Relaxed structures from a DFT study of the etch step Cl2(g) → Cl (on 1 O) + Cl (on 1 Ti) (Cl2 breaking its Cl-Cl bond) on bare anatase TiO2(101)

They can include metastable forms and reference structures, such as a clean host or a free molecule. Learned potentials proposed many of the starting structures, and made any amorphous part.

A slab (Cl2O96Ti48), relaxed in r2SCAN+rVV10 with the first 36 atoms held:
146
Lattice="11.3252 0 0 0 10.2475 0 0 0 27.5" pbc="T T F"
O 3.773 1.525 6
O 7.548 1.525 6
O 11.323 1.525 6
O 1.885 6.649 6
O 5.661 6.649 6
O 9.436 6.649 6
O 1.886 3.627 6.66
O 5.661 3.627 6.66
O 9.436 3.627 6.66
O 3.773 8.751 6.66
O 7.548 8.751 6.66
O 11.323 8.751 6.66
Ti 3.774 3.12 6.878
Ti 7.549 3.12 6.878
Ti 11.324 3.12 6.878
Ti 1.886 8.243 6.878
Ti 5.661 8.243 6.878
Ti 9.436 8.243 6.878
Ti 3.773 0.345 7.408
Ti 7.548 0.345 7.408
Ti 11.323 0.345 7.408
O 3.773 5.083 7.402
O 7.548 5.083 7.402
O 11.323 5.083 7.402
Ti 1.885 5.469 7.408
Ti 5.66 5.469 7.408
Ti 9.435 5.469 7.408
O 1.886 10.207 7.402
O 5.661 10.207 7.402
O 9.436 10.207 7.402
O 3.773 2.171 8.378
O 7.549 2.171 8.378
O 11.324 2.171 8.378
O 1.886 7.295 8.378
O 5.661 7.295 8.378
O 9.436 7.295 8.378
O 1.886 5.038 9.453
O 5.661 5.039 9.451
O 9.437 5.039 9.451
O 3.773 10.164 9.451
O 7.549 10.164 9.45
O 11.324 10.164 9.452
Ti -0.001 1.668 10.322
Ti 3.773 1.669 10.322
Ti 7.549 1.669 10.321
Ti 1.887 6.789 10.322
Ti 5.661 6.792 10.321
Ti 9.437 6.792 10.322
O 1.886 2.068 10.372
O 5.661 2.069 10.371
O 9.436 2.069 10.371
O -0.001 7.191 10.372
O 3.773 7.191 10.372
O 7.549 7.192 10.37
O -0.001 3.564 10.945
O 3.773 3.563 10.945
O 7.549 3.564 10.945
O 1.886 8.687 10.943
O 5.661 8.688 10.942
O 9.437 8.688 10.942
Ti 1.885 3.949 10.997
Ti 5.661 3.951 10.99
Ti 9.436 3.95 10.991
Ti 3.772 9.074 10.99
Ti 7.548 9.073 10.988
Ti 11.324 9.073 10.991
O 0 0.608 11.846
O 3.772 0.608 11.845
O 7.549 0.606 11.844
O 1.886 5.728 11.846
O 5.661 5.731 11.844
O 9.436 5.731 11.844
O 1.886 3.52 12.97
O 5.658 3.526 12.96
O 9.44 3.526 12.96
O 3.774 8.65 12.958
O 7.549 8.648 12.957
O 11.324 8.65 12.958
Ti -0.001 0.186 13.813
Ti 3.772 0.185 13.813
Ti 7.547 0.185 13.81
Ti 1.887 5.301 13.814
Ti 5.663 5.308 13.813
Ti 9.437 5.308 13.815
O 1.886 0.572 13.865
O 5.66 0.57 13.861
O 9.437 0.571 13.861
O -0.001 5.692 13.861
O 3.773 5.693 13.861
O 7.549 5.693 13.86
O 3.774 2.062 14.448
O 7.549 2.066 14.425
O 11.324 2.062 14.448
O 1.886 7.188 14.432
O 5.661 7.188 14.435
O 9.437 7.188 14.435
Ti 1.885 2.463 14.506
Ti 5.66 2.466 14.483
Ti 9.435 2.465 14.483
Ti 0 7.587 14.48
Ti 3.772 7.586 14.479
Ti 7.549 7.591 14.481
O 0.003 9.34 15.35
O 3.77 9.341 15.35
O 7.549 9.342 15.348
O 1.886 4.221 15.359
O 5.66 4.221 15.351
O 9.437 4.221 15.352
O 5.681 1.972 16.427
O 9.417 1.972 16.427
O 0.003 7.091 16.427
O 3.77 7.091 16.426
O 7.549 7.089 16.43
O 1.886 1.968 16.457
Ti 1.887 3.797 17.399
Ti 5.661 3.797 17.394
Ti 9.438 3.797 17.394
O -0.001 4.188 17.391
O 3.774 4.188 17.391
O 7.549 4.186 17.393
Ti 3.778 8.925 17.384
Ti 7.549 8.914 17.394
Ti 11.32 8.924 17.385
O 1.886 9.317 17.406
O 5.666 9.306 17.381
O 9.433 9.306 17.381
Ti 5.668 1.02 17.924
Ti 9.429 1.02 17.923
Ti -0.001 6.147 17.929
Ti 3.774 6.147 17.928
Ti 7.549 6.141 17.93
Ti 1.886 1.009 17.97
O 3.788 0.522 18.121
O 11.31 0.522 18.121
O 7.549 0.508 18.162
O 1.887 5.644 18.159
O 5.661 5.639 18.154
O 9.437 5.639 18.154
O 1.887 2.643 18.825
O 5.657 2.618 18.802
O 9.441 2.619 18.802
O 3.783 7.749 18.798
O 7.549 7.741 18.805
O 11.315 7.749 18.799
Cl 1.887 0.678 20.734
Cl 1.888 9.063 21.462
